Relaxed surfaces of Cu2Ti3O7 (P-1)

Miller indices refer to the conventional cell with roughly a = 8.7 Å, b = 3.7 Å, c = 9.3 Å, alpha = 90.0°, beta = 102.5°, gamma = 89.5°. A slab's termination, or an adsorbate's site, needn't be the most stable one. Unless it was free, the lattice is the bulk crystal's, which may come from another functional.

A (10-1) slab (16 Cu, 56 O and 24 Ti atoms), relaxed in r2SCAN:
96
Lattice="7.4771 0 0 -0.0395 11.1511 0 0 0 28.8119" pbc="T T F"
O 6.784 9.175 6.332
O 2.57 9.087 6.446
Cu 0.84 8.156 6.831
O 4.705 0.131 6.935
O 1.018 0.22 6.931
Cu 3.671 7.783 7.057
Ti 6.58 10.624 7.21
Ti 2.814 10.644 7.275
Cu 6.493 6.602 7.444
O 0.856 6.371 7.567
O 4.674 6.383 7.59
O 6.59 1.495 8.044
O 2.858 1.487 8.078
Ti 4.727 1.834 8.093
Ti 0.982 1.854 8.101
O 0.948 3.616 8.152
O 4.682 3.601 8.172
Ti 0.919 5.322 9.005
Ti 4.649 5.292 9.039
O 6.618 10.144 9.01
O 2.859 10.17 9.053
O 2.781 5.103 9.533
O 6.516 5.045 9.581
Cu -0.009 8.612 9.598
Cu 3.735 8.641 9.634
O 4.732 0.947 9.75
O 0.986 0.956 9.759
Ti 2.854 0.708 10.207
Ti 6.596 0.662 10.185
O 0.853 7.125 10.245
O 4.612 7.15 10.257
O 6.574 2.442 10.826
O 2.843 2.477 10.812
O 0.914 4.648 11.246
O 4.649 4.662 11.22
Ti 6.526 4.124 11.337
Ti 2.781 4.16 11.337
O 6.545 10.944 11.748
O 2.815 10.977 11.766
Ti 0.902 6.627 11.979
Ti 4.647 6.635 11.979
O 2.775 6.151 12.257
O 6.511 6.154 12.269
Cu 0.057 9.57 12.374
Cu 3.773 9.576 12.386
O 0.961 8.166 13.054
O 4.669 8.167 13.071
Cu 1.857 0.391 13.169
Cu 5.594 0.363 13.155
O 2.742 3.738 13.256
O 6.449 3.738 13.273
Cu 3.637 2.328 13.939
Cu 7.354 2.335 13.951
O 0.9 5.75 14.057
O 4.636 5.753 14.07
Ti 2.763 5.271 14.347
Ti 6.509 5.277 14.347
O 4.596 0.927 14.558
O 0.867 0.96 14.576
Ti 4.63 7.744 14.99
Ti 0.885 7.781 14.989
O 2.762 7.243 15.106
O 6.497 7.257 15.08
O 4.568 9.428 15.515
O 0.837 9.463 15.499
Ti 4.597 0.045 16.118
Ti 0.855 0.092 16.14
O 2.798 4.756 16.069
O 6.557 4.78 16.081
O 6.424 10.949 16.565
O 2.679 10.958 16.575
Cu 3.676 3.264 16.692
Cu 7.42 3.293 16.726
O 0.895 6.859 16.745
O 4.63 6.802 16.793
O 4.553 1.736 17.273
O 0.792 1.761 17.313
Ti 2.761 6.612 17.287
Ti 6.493 6.582 17.321
O 2.729 8.304 18.153
O 6.463 8.289 18.172
Ti 2.683 10.07 18.232
Ti 6.429 10.051 18.224
O 4.553 10.418 18.248
O 0.821 10.41 18.279
O 2.738 5.52 18.736
O 6.558 5.534 18.759
Cu 0.92 5.298 18.883
Ti 0.83 1.283 19.113
Ti 4.595 1.26 19.05
Cu 3.74 4.12 19.27
O 6.433 0.534 19.394
O 2.744 0.623 19.389
Cu 6.558 3.749 19.494
O 4.838 2.815 19.885
O 0.626 2.736 19.984

A (10-1) slab with CO added as an adsorbate (1 C, 16 Cu, 57 O and 24 Ti atoms), relaxed in r2SCAN with the first 31 atoms held:
98
Lattice="7.4771 0 0 -0.0395 11.1511 0 0 0 28.8119" pbc="T T F"
O 6.784 9.175 6.332
O 2.57 9.087 6.446
Cu 0.84 8.156 6.831
O 4.705 0.131 6.935
O 1.018 0.22 6.931
Cu 3.671 7.783 7.057
Ti 6.58 10.624 7.21
Ti 2.814 10.644 7.275
Cu 6.493 6.602 7.444
O 0.856 6.371 7.567
O 4.674 6.383 7.59
O 6.59 1.495 8.044
O 2.858 1.487 8.078
Ti 4.727 1.834 8.093
Ti 0.982 1.854 8.101
O 0.948 3.616 8.152
O 4.682 3.601 8.172
Ti 0.919 5.322 9.005
Ti 4.649 5.292 9.039
O 6.618 10.144 9.01
O 2.859 10.17 9.053
O 2.781 5.103 9.533
O 6.516 5.045 9.581
Cu -0.009 8.612 9.598
Cu 3.735 8.641 9.634
O 4.732 0.947 9.75
O 0.986 0.956 9.759
Ti 2.854 0.708 10.207
Ti 6.596 0.662 10.185
O 0.853 7.125 10.245
O 4.612 7.15 10.257
O 6.575 2.441 10.824
O 2.843 2.476 10.811
O 0.914 4.649 11.245
O 4.648 4.662 11.219
Ti 6.526 4.124 11.334
Ti 2.782 4.161 11.333
O 6.543 10.941 11.748
O 2.825 10.973 11.765
Ti 0.9 6.629 11.978
Ti 4.647 6.643 11.983
O 2.774 6.15 12.258
O 6.511 6.152 12.268
Cu 0.047 9.56 12.377
Cu 3.773 9.567 12.393
Cu 5.572 0.345 13.149
O 0.957 8.161 13.062
O 4.672 8.161 13.083
Cu 1.836 0.366 13.155
O 2.74 3.734 13.252
O 6.448 3.732 13.268
Cu 3.616 2.316 13.947
Cu 7.328 2.313 13.948
O 0.899 5.745 14.058
O 4.635 5.749 14.068
Ti 2.763 5.269 14.336
Ti 6.502 5.273 14.339
O 0.812 0.905 14.55
O 4.558 0.894 14.549
Ti 0.888 7.744 14.996
Ti 4.633 7.723 15.02
O 2.765 7.237 15.093
O 6.503 7.247 15.073
O 0.805 9.429 15.516
O 4.537 9.413 15.536
Ti 0.806 0.044 16.117
Ti 4.547 0.027 16.116
O 2.786 4.771 16.065
O 6.534 4.785 16.072
Cu 3.651 3.256 16.598
Cu 7.384 3.268 16.629
O 2.633 10.943 16.58
O 6.375 10.932 16.575
O 0.913 6.832 16.771
O 4.641 6.791 16.808
O 0.738 1.745 17.249
O 4.489 1.752 17.248
Ti 2.79 6.586 17.307
Ti 6.563 6.569 17.346
O 2.712 8.331 18.144
O 6.431 8.318 18.174
Ti 2.631 10.081 18.248
Ti 6.376 10.067 18.246
O 0.767 10.447 18.316
O 4.499 10.461 18.303
O 2.756 5.523 18.724
O 6.819 5.55 18.726
Ti 0.745 1.348 19.048
Ti 4.515 1.323 19.027
Cu 1.434 4.343 19.18
Cu 5.995 4.039 19.314
O 6.385 0.633 19.376
O 2.661 0.722 19.367
O 0.489 2.913 19.792
O 4.595 2.925 19.795
Cu 3.736 4.656 20.213
C 3.784 5.423 21.822
O 3.826 5.935 22.837

A (10-1) slab with CO added as an adsorbate (1 C, 16 Cu, 57 O and 24 Ti atoms), relaxed in r2SCAN with the first 31 atoms held:
98
Lattice="7.4771 0 0 -0.0395 11.1511 0 0 0 28.8119" pbc="T T F"
O 6.784 9.175 6.332
O 2.57 9.087 6.446
Cu 0.84 8.156 6.831
O 4.705 0.131 6.935
O 1.018 0.22 6.931
Cu 3.671 7.783 7.057
Ti 6.58 10.624 7.21
Ti 2.814 10.644 7.275
Cu 6.493 6.602 7.444
O 0.856 6.371 7.567
O 4.674 6.383 7.59
O 6.59 1.495 8.044
O 2.858 1.487 8.078
Ti 4.727 1.834 8.093
Ti 0.982 1.854 8.101
O 0.948 3.616 8.152
O 4.682 3.601 8.172
Ti 0.919 5.322 9.005
Ti 4.649 5.292 9.039
O 6.618 10.144 9.01
O 2.859 10.17 9.053
O 2.781 5.103 9.533
O 6.516 5.045 9.581
Cu -0.009 8.612 9.598
Cu 3.735 8.641 9.634
O 4.732 0.947 9.75
O 0.986 0.956 9.759
Ti 2.854 0.708 10.207
Ti 6.596 0.662 10.185
O 0.853 7.125 10.245
O 4.612 7.15 10.257
O 6.574 2.442 10.823
O 2.842 2.475 10.815
O 0.914 4.648 11.247
O 4.647 4.663 11.22
Ti 6.523 4.124 11.335
Ti 2.783 4.161 11.337
O 6.543 10.943 11.747
O 2.837 10.966 11.759
Ti 0.899 6.623 11.977
Ti 4.645 6.645 11.986
O 2.773 6.15 12.259
O 6.508 6.153 12.27
Cu 0.048 9.563 12.372
Cu 3.783 9.563 12.398
Cu 1.853 0.365 13.147
O 0.951 8.162 13.056
O 4.669 8.156 13.095
Cu 5.583 0.352 13.152
O 2.744 3.735 13.257
O 6.444 3.732 13.267
Cu 3.63 2.317 13.937
Cu 7.342 2.322 13.949
O 0.896 5.746 14.058
O 4.633 5.75 14.076
Ti 2.759 5.269 14.345
Ti 6.503 5.27 14.34
O 0.837 0.916 14.539
O 4.578 0.906 14.554
Ti 4.625 7.713 15.034
Ti 0.886 7.765 14.983
O 2.756 7.239 15.098
O 6.497 7.249 15.093
O 0.839 9.444 15.507
O 4.566 9.413 15.537
Ti 4.595 0.023 16.11
Ti 0.854 0.072 16.116
O 2.793 4.768 16.069
O 6.532 4.787 16.075
Cu 7.404 3.272 16.603
O 6.422 10.941 16.573
O 2.683 10.954 16.576
Cu 3.679 3.285 16.677
O 4.628 6.781 16.828
O 0.89 6.855 16.76
O 0.797 1.768 17.217
O 4.555 1.758 17.251
Ti 2.719 6.591 17.323
Ti 6.531 6.589 17.324
O 2.727 8.334 18.154
O 6.464 8.332 18.158
Ti 2.678 10.09 18.244
Ti 6.441 10.088 18.246
O 0.821 10.464 18.299
O 4.558 10.464 18.309
O 2.437 5.547 18.715
O 6.815 5.552 18.718
Ti 4.584 1.309 19.016
Ti 0.844 1.413 19.034
Cu 3.418 4.129 19.259
Cu 5.861 4.127 19.294
O 2.732 0.699 19.355
O 6.455 0.69 19.356
O 0.851 2.988 19.697
O 4.633 2.889 19.891
Cu 0.895 4.965 19.972
C 0.91 5.711 21.586
O 0.916 6.183 22.621

A (10-1) slab with H2O added as an adsorbate (16 Cu, 2 H, 57 O and 24 Ti atoms), relaxed in r2SCAN with the first 31 atoms held:
99
Lattice="7.4771 0 0 -0.0395 11.1511 0 0 0 28.8119" pbc="T T F"
O 6.784 9.175 6.332
O 2.57 9.087 6.446
Cu 0.84 8.156 6.831
O 4.705 0.131 6.935
O 1.018 0.22 6.931
Cu 3.671 7.783 7.057
Ti 6.58 10.624 7.21
Ti 2.814 10.644 7.275
Cu 6.493 6.602 7.444
O 0.856 6.371 7.567
O 4.674 6.383 7.59
O 6.59 1.495 8.044
O 2.858 1.487 8.078
Ti 4.727 1.834 8.093
Ti 0.982 1.854 8.101
O 0.948 3.616 8.152
O 4.682 3.601 8.172
Ti 0.919 5.322 9.005
Ti 4.649 5.292 9.039
O 6.618 10.144 9.01
O 2.859 10.17 9.053
O 2.781 5.103 9.533
O 6.516 5.045 9.581
Cu -0.009 8.612 9.598
Cu 3.735 8.641 9.634
O 4.732 0.947 9.75
O 0.986 0.956 9.759
Ti 2.854 0.708 10.207
Ti 6.596 0.662 10.185
O 0.853 7.125 10.245
O 4.612 7.15 10.257
O 6.575 2.442 10.82
O 2.843 2.477 10.805
O 0.915 4.65 11.244
O 4.648 4.662 11.216
Ti 6.526 4.123 11.336
Ti 2.781 4.161 11.329
O 6.553 10.949 11.75
O 2.809 10.977 11.77
Ti 0.896 6.63 11.984
Ti 4.653 6.637 11.981
O 6.512 6.148 12.262
O 2.773 6.154 12.258
Cu 0.048 9.574 12.39
Cu 3.776 9.576 12.389
O 0.938 8.167 13.075
O 4.68 8.166 13.069
Cu 1.87 0.396 13.189
Cu 5.602 0.363 13.156
O 2.752 3.734 13.244
O 6.447 3.721 13.266
Cu 3.655 2.328 13.926
Cu 7.368 2.327 13.952
O 0.896 5.729 14.04
O 4.641 5.755 14.063
Ti 2.753 5.277 14.316
Ti 6.52 5.256 14.351
O 4.597 0.92 14.554
O 0.92 0.998 14.616
Ti 4.613 7.708 14.994
Ti 0.891 7.831 15.015
O 2.752 7.245 15.069
O 6.498 7.234 15.117
O 4.571 9.411 15.5
O 0.848 9.472 15.584
O 2.813 4.746 16.04
Ti 4.604 0.01 16.098
O 6.581 4.695 16.055
Ti 0.874 0.209 16.218
O 6.446 10.949 16.559
O 2.685 10.956 16.578
Cu 3.701 3.264 16.665
O 0.894 6.83 16.747
Cu 7.395 3.206 16.813
O 4.618 6.764 16.784
O 4.562 1.729 17.25
Ti 2.71 6.519 17.287
Ti 6.491 6.619 17.251
O 0.763 1.694 17.482
O 2.748 8.251 18.143
O 6.471 8.3 18.118
Ti 2.715 9.99 18.201
Ti 6.439 10.054 18.202
O 4.573 10.377 18.192
O 0.849 10.411 18.397
O 2.425 5.482 18.676
O 6.651 5.587 18.691
Ti 4.622 1.229 19.007
Cu 0.634 4.47 19.034
Cu 5.735 4.115 19.245
Cu 3.354 4.021 19.25
O 2.84 0.505 19.4
O 6.388 0.552 19.367
Ti 0.959 1.033 19.381
O 4.616 2.801 19.892
O 1.399 2.904 19.858
H 1.368 2.912 20.823
O 0.771 0.693 21.187
H 7.358 0.603 21.539

A (10-1) slab with H2O added as an adsorbate (16 Cu, 2 H, 57 O and 24 Ti atoms), relaxed in r2SCAN with the first 31 atoms held:
99
Lattice="7.4771 0 0 -0.0395 11.1511 0 0 0 28.8119" pbc="T T F"
O 6.784 9.175 6.332
O 2.57 9.087 6.446
Cu 0.84 8.156 6.831
O 4.705 0.131 6.935
O 1.018 0.22 6.931
Cu 3.671 7.783 7.057
Ti 6.58 10.624 7.21
Ti 2.814 10.644 7.275
Cu 6.493 6.602 7.444
O 0.856 6.371 7.567
O 4.674 6.383 7.59
O 6.59 1.495 8.044
O 2.858 1.487 8.078
Ti 4.727 1.834 8.093
Ti 0.982 1.854 8.101
O 0.948 3.616 8.152
O 4.682 3.601 8.172
Ti 0.919 5.322 9.005
Ti 4.649 5.292 9.039
O 6.618 10.144 9.01
O 2.859 10.17 9.053
O 2.781 5.103 9.533
O 6.516 5.045 9.581
Cu -0.009 8.612 9.598
Cu 3.735 8.641 9.634
O 4.732 0.947 9.75
O 0.986 0.956 9.759
Ti 2.854 0.708 10.207
Ti 6.596 0.662 10.185
O 0.853 7.125 10.245
O 4.612 7.15 10.257
O 6.575 2.444 10.819
O 2.844 2.479 10.806
O 0.916 4.65 11.244
O 4.65 4.663 11.219
Ti 6.527 4.123 11.335
Ti 2.784 4.161 11.33
O 2.808 10.984 11.77
O 6.531 10.956 11.757
Ti 0.902 6.63 11.977
Ti 4.65 6.645 11.983
O 2.776 6.149 12.259
O 6.513 6.16 12.265
Cu 0.051 9.579 12.373
Cu 3.766 9.581 12.391
O 0.968 8.175 13.044
O 4.664 8.172 13.073
Cu 1.844 0.382 13.177
Cu 5.579 0.362 13.173
O 2.747 3.732 13.252
O 6.456 3.738 13.269
Cu 3.626 2.316 13.945
Cu 7.343 2.327 13.966
O 0.904 5.752 14.047
O 4.638 5.756 14.058
Ti 2.767 5.273 14.319
Ti 6.507 5.285 14.333
O 0.845 0.937 14.583
O 4.564 0.907 14.578
O 6.507 7.279 15.04
Ti 4.643 7.745 15.007
Ti 0.889 7.776 14.975
O 2.769 7.237 15.085
O 4.533 9.43 15.533
O 0.842 9.455 15.505
Ti 4.545 0.034 16.144
Ti 0.852 0.062 16.149
O 2.801 4.78 16.062
O 6.528 4.815 16.071
Cu 7.368 3.301 16.638
O 6.393 10.936 16.582
O 2.654 11 16.644
Cu 3.685 3.303 16.69
O 0.899 6.848 16.737
O 4.657 6.802 16.79
Ti 2.781 6.599 17.216
O 0.725 1.783 17.257
O 4.555 1.784 17.275
Ti 6.565 6.6 17.35
O 2.725 8.362 17.962
O 6.452 8.338 18.192
Ti 2.654 10.062 18.346
Ti 6.4 10.098 18.251
O 0.792 10.481 18.322
O 4.515 10.488 18.325
O 2.634 5.648 18.73
O 6.858 5.591 18.734
Ti 4.539 1.333 19.041
Ti 0.769 1.387 19.049
Cu 1.286 4.436 19.176
Cu 3.692 4.242 19.264
O 6.416 0.624 19.4
O 2.672 0.825 19.385
Cu 6.113 4.045 19.395
O 0.468 2.924 19.84
O 4.745 2.885 19.929
H 2.383 8.391 20.423
O 2.647 9.319 20.411
H 2.191 9.784 21.117

A (10-1) slab with H2O added as an adsorbate (16 Cu, 2 H, 57 O and 24 Ti atoms), relaxed in r2SCAN with the first 31 atoms held:
99
Lattice="7.4771 0 0 -0.0395 11.1511 0 0 0 28.8119" pbc="T T F"
O 6.784 9.175 6.332
O 2.57 9.087 6.446
Cu 0.84 8.156 6.831
O 4.705 0.131 6.935
O 1.018 0.22 6.931
Cu 3.671 7.783 7.057
Ti 6.58 10.624 7.21
Ti 2.814 10.644 7.275
Cu 6.493 6.602 7.444
O 0.856 6.371 7.567
O 4.674 6.383 7.59
O 6.59 1.495 8.044
O 2.858 1.487 8.078
Ti 4.727 1.834 8.093
Ti 0.982 1.854 8.101
O 0.948 3.616 8.152
O 4.682 3.601 8.172
Ti 0.919 5.322 9.005
Ti 4.649 5.292 9.039
O 6.618 10.144 9.01
O 2.859 10.17 9.053
O 2.781 5.103 9.533
O 6.516 5.045 9.581
Cu -0.009 8.612 9.598
Cu 3.735 8.641 9.634
O 4.732 0.947 9.75
O 0.986 0.956 9.759
Ti 2.854 0.708 10.207
Ti 6.596 0.662 10.185
O 0.853 7.125 10.245
O 4.612 7.15 10.257
O 6.576 2.443 10.819
O 2.844 2.478 10.807
O 0.916 4.649 11.245
O 4.65 4.663 11.218
Ti 6.527 4.124 11.329
Ti 2.784 4.16 11.337
O 2.81 10.988 11.774
O 6.524 10.95 11.754
Ti 0.907 6.63 11.977
Ti 4.645 6.646 11.983
O 2.776 6.153 12.252
O 6.512 6.155 12.271
Cu 0.045 9.576 12.37
Cu 3.768 9.585 12.395
O 0.964 8.176 13.045
O 4.666 8.173 13.074
Cu 1.841 0.383 13.179
Cu 5.58 0.36 13.173
O 2.753 3.734 13.257
O 6.452 3.733 13.264
Cu 3.635 2.319 13.954
Cu 7.336 2.322 13.959
O 0.903 5.754 14.044
O 4.637 5.756 14.06
Ti 2.765 5.274 14.341
Ti 6.505 5.284 14.311
O 0.813 0.917 14.575
O 4.599 0.927 14.593
O 6.506 7.258 15.038
Ti 4.642 7.747 15.009
Ti 0.886 7.774 14.975
O 2.768 7.257 15.091
O 4.559 9.437 15.531
O 0.819 9.452 15.513
Ti 0.798 0.057 16.147
O 2.786 4.773 16.059
O 6.542 4.802 16.064
Ti 4.602 0.037 16.151
Cu 7.409 3.3 16.638
O 2.654 10.98 16.598
O 6.398 10.964 16.647
Cu 3.654 3.296 16.693
O 0.912 6.844 16.734
O 4.637 6.794 16.782
O 0.767 1.784 17.263
O 4.531 1.784 17.28
Ti 6.558 6.535 17.283
Ti 2.772 6.678 17.274
O 6.453 8.334 17.971
O 2.718 8.38 18.126
Ti 2.651 10.144 18.257
O 4.527 10.49 18.332
Ti 6.398 10.031 18.358
O 0.785 10.476 18.354
O 2.643 5.638 18.719
O 6.817 5.637 18.755
Ti 4.562 1.341 19.046
Ti 0.762 1.392 19.056
Cu 1.303 4.431 19.169
Cu 3.706 4.244 19.254
O 2.684 0.746 19.391
O 6.419 0.713 19.392
Cu 6.132 4.057 19.419
O 0.492 2.936 19.853
O 4.747 2.895 19.937
H 6.635 8.322 20.399
O 6.348 9.245 20.41
H 6.76 9.698 21.15

A (10-1) slab (16 Cu, 56 O and 24 Ti atoms), relaxed in r2SCAN with the first 31 atoms held:
96
Lattice="7.4771 0 0 -0.0395 11.1511 0 0 0 28.8119" pbc="T T F"
O 6.784 9.175 6.332
O 2.57 9.087 6.446
Cu 0.84 8.156 6.831
O 4.705 0.131 6.935
O 1.018 0.22 6.931
Cu 3.671 7.783 7.057
Ti 6.58 10.624 7.21
Ti 2.814 10.644 7.275
Cu 6.493 6.602 7.444
O 0.856 6.371 7.567
O 4.674 6.383 7.59
O 6.59 1.495 8.044
O 2.858 1.487 8.078
Ti 4.727 1.834 8.093
Ti 0.982 1.854 8.101
O 0.948 3.616 8.152
O 4.682 3.601 8.172
Ti 0.919 5.322 9.005
Ti 4.649 5.292 9.039
O 6.618 10.144 9.01
O 2.859 10.17 9.053
O 2.781 5.103 9.533
O 6.516 5.045 9.581
Cu -0.009 8.612 9.598
Cu 3.735 8.641 9.634
O 4.732 0.947 9.75
O 0.986 0.956 9.759
Ti 2.854 0.708 10.207
Ti 6.596 0.662 10.185
O 0.853 7.125 10.245
O 4.612 7.15 10.257
O 6.574 2.442 10.824
O 2.844 2.476 10.811
O 0.914 4.648 11.245
O 4.649 4.662 11.219
Ti 6.525 4.124 11.334
Ti 2.783 4.161 11.336
O 6.541 10.943 11.749
O 2.821 10.977 11.767
Ti 0.903 6.627 11.978
Ti 4.646 6.643 11.984
O 2.775 6.149 12.255
O 6.511 6.156 12.269
Cu 0.055 9.566 12.372
Cu 3.769 9.571 12.393
O 0.967 8.167 13.053
O 4.662 8.163 13.083
Cu 1.843 0.379 13.161
Cu 5.579 0.353 13.153
O 2.743 3.734 13.255
O 6.447 3.737 13.267
Cu 3.626 2.318 13.938
Cu 7.337 2.327 13.953
O 0.901 5.75 14.056
O 4.635 5.753 14.07
Ti 2.764 5.266 14.346
Ti 6.505 5.278 14.336
O 0.828 0.928 14.559
O 4.577 0.912 14.56
Ti 4.638 7.725 15.018
Ti 0.884 7.76 14.983
O 2.764 7.235 15.109
O 6.504 7.259 15.058
O 0.825 9.444 15.505
O 4.535 9.42 15.528
Ti 4.566 0.029 16.116
Ti 0.817 0.059 16.123
O 2.799 4.755 16.065
O 6.54 4.791 16.071
O 6.388 10.926 16.573
O 2.648 10.972 16.582
Cu 3.669 3.272 16.695
Cu 7.385 3.277 16.65
O 4.646 6.795 16.805
O 0.9 6.851 16.757
O 0.729 1.747 17.273
O 4.534 1.746 17.28
Ti 2.771 6.638 17.28
Ti 6.56 6.563 17.348
O 2.718 8.348 18.126
O 6.439 8.305 18.186
Ti 2.641 10.099 18.243
Ti 6.393 10.053 18.245
O 0.781 10.443 18.296
O 4.515 10.449 18.298
O 6.847 5.543 18.724
O 2.626 5.591 18.713
Ti 4.544 1.279 19.048
Ti 0.755 1.329 19.071
Cu 1.267 4.399 19.173
Cu 3.676 4.193 19.261
O 6.407 0.583 19.395
O 2.675 0.696 19.38
Cu 6.101 4.004 19.397
O 0.476 2.871 19.842
O 4.734 2.837 19.917
